Relaxed surfaces of Ag2GaBTe4 (I-4)

Miller indices refer to the conventional cell with roughly a = 6.2 Å, c = 11.4 Å. A slab's termination, or an adsorbate's site, needn't be the most stable one. Unless it was free, the lattice is the bulk crystal's, which may come from another functional.

A (110) slab (6 Ag, 3 B, 3 Ga and 12 Te atoms), relaxed in r2SCAN with the first 8 atoms held:
24
Lattice="7.1798 0 0 -1.7877 6.9537 0 0 0 25.7728" pbc="T T F"
Te 0.173 2.736 11.6
Ag 0 0 11.905
Ga 2.696 3.477 11.905
Te 2.786 6.105 12.21
Te 3.726 2.292 14.036
B 3.59 0 14.105
Ag -0.894 3.477 14.105
Te -0.384 6.251 14.173
Te 2.868 6.294 6.806
Te -0.05 2.693 7.783
Ga 6.626 0.125 8.133
Ag 2.428 3.96 8.075
Ag 2.138 6.784 9.466
Te -0.65 5.81 9.647
B -0.901 3.523 9.72
Te 4.121 2.737 9.812
Te 2.892 6.141 15.943
Ga 7.153 0.08 16.29
Ag 2.917 3.32 16.53
Te 0.141 2.722 16.609
Ag 3.291 0.512 17.914
B 5.883 3.708 17.958
Te -0.897 5.871 18.472
Te 4.163 2.901 18.97

A (101) slab (6 Ag, 3 B, 3 Ga and 12 Te atoms), relaxed in r2SCAN with the first 10 atoms held:
24
Lattice="6.2221 0 0 -3.111 6.4707 0 0 0 29.9118" pbc="T T F"
Te 1.723 5.704 11.8
Ag 3.111 3.479 12.656
Te 1.291 1.462 13.133
Ag 0 5.967 14.02
Te -1.723 3.954 14.991
Ga 0 1.984 15.384
Te 1.82 6.276 16.154
B 3.111 4.471 16.748
Te 1.723 2.713 17.256
Ag 3.111 0.488 18.111
Te 0.862 4.292 7.426
Ag 2.952 5.711 8.026
Ag 2.796 2.938 8.913
Te 1.492 0.514 9.596
Ga 0.12 4.93 9.836
Te -1.271 2.815 10.689
B -0.003 0.976 11.295
Te -1.872 4.966 18.595
Ag 0.06 3.142 19.475
Te 4.604 1.024 20.398
Ga 2.998 5.301 20.851
B 2.734 1.263 21.471
Te 1.702 3.181 21.776
Te -1.289 6.021 22.483

A (102) slab (10 Ag, 5 B, 5 Ga and 20 Te atoms), relaxed in r2SCAN with the first 8 atoms held:
40
Lattice="6.2221 0 0 0 16.8411 0 0 0 23.2546" pbc="T T F"
Te 4.402 5.583 11.392
Te 4.834 10.028 11.506
Ag 0 3.436 11.595
Ag 0 7.646 11.595
B 0 11.856 11.595
Te 4.931 13.756 11.618
Ga 0 16.067 11.595
Te 4.499 1.217 11.862
Te 4.235 10.089 7.069
Te 4.588 14.835 7.054
Te 4.923 1.503 7.174
Te 4.322 5.671 7.646
Ag 5.436 12.396 7.915
B 5.713 16.43 7.931
Ag 5.789 8.052 7.991
Ga 5.855 3.672 8.225
Te 1.235 16.234 9.265
Ag 3.217 1.362 9.41
Ga 3.176 9.968 9.383
Ag 3.241 13.923 9.369
Te 1.82 3.787 9.518
B 3.057 5.75 9.537
Te 1.809 7.639 9.527
Te 1.318 11.89 9.69
Te 1.325 11.868 13.461
Te 1.728 16.101 13.619
B 3.105 1.114 13.741
Te 1.77 3.022 13.733
Ga 3.057 5.282 13.66
Ag 3.173 9.797 13.743
Te 1.472 7.461 13.927
Ag 3.527 13.935 14.004
B 5.864 7.386 15.069
Ag 5.737 3.062 15.231
Ga 5.717 11.528 15.241
Ag 5.678 15.639 15.245
Te 4.09 0.996 15.736
Te 4.754 5.587 15.69
Te 4.888 9.147 15.942
Te 4.598 13.375 16.483

A (103) slab (16 Ag, 8 B, 8 Ga and 32 Te atoms), relaxed in r2SCAN with the first 24 atoms held:
64
Lattice="11.3568 0 0 3.4089 11.9681 0 0 0 27.3286" pbc="T T F"
Ag 6.243 1.456 11.404
Ag 7.948 7.44 11.404
Te 8.888 2.146 11.774
Te 10.593 8.13 11.774
B 10.217 0.325 12.212
B 11.922 6.309 12.212
Te 1.003 1.057 12.599
Te 2.708 7.041 12.599
Ga 4.539 5.177 13.02
Ga 6.243 11.161 13.02
Te 5.137 0.328 13.664
Te 6.841 6.312 13.664
Ag 8.513 4.045 13.828
Ag 10.217 10.029 13.828
Te 11.076 5.207 14.041
Te 12.78 11.191 14.041
Ag 1.13 2.913 14.636
Ag 2.835 8.897 14.636
Te 3.775 3.603 15.006
Te 5.479 9.587 15.006
B 5.104 1.781 15.444
B 6.809 7.765 15.444
Te 7.247 2.513 15.831
Te 8.951 8.497 15.831
Te 10.052 2.81 7.283
Te 5.141 3.035 7.425
Te 11.492 8.43 7.377
Ag 7.571 1.789 7.792
Te 4.503 6.598 8.128
Ag 9.37 7.004 8.128
Te 3.281 1.13 8.471
Ag 13.176 6.583 8.513
Ag 10.315 0.549 8.559
B 5.392 4.736 9.018
Te 9.988 11.619 9.287
Te 7.62 5.443 9.447
B 7.867 11.613 9.581
Ga 9.609 3.695 9.697
Ga 11.531 9.453 9.732
Ag 3.773 8.092 10.257
Te 11.902 4.921 10.377
Te 13.802 10.707 10.466
Ag 2.108 2.623 10.599
Te 6.736 10.017 10.639
Te 4.711 3.702 10.92
Ga 9.058 0.686 16.224
Ga 10.761 6.638 16.266
Te 11.482 1.638 16.867
Te 13.147 7.703 16.938
Ag 3.752 5.445 17.188
Ag 5.229 11.342 17.165
Te 4.28 0.735 17.301
Ag 9.505 10.651 17.345
Te 6.21 6.726 17.384
B 11.645 3.495 17.964
Ag 7.155 4.121 18.073
B 13.4 9.562 18.085
Te 10.008 4.944 18.161
Te 11.925 11.18 18.352
Ga 4.324 2.771 18.984
Te 2.048 4.098 19.12
Te 3.889 9.86 19.124
Ga 4.467 7.056 19.586
Te 6.124 3.423 20.509
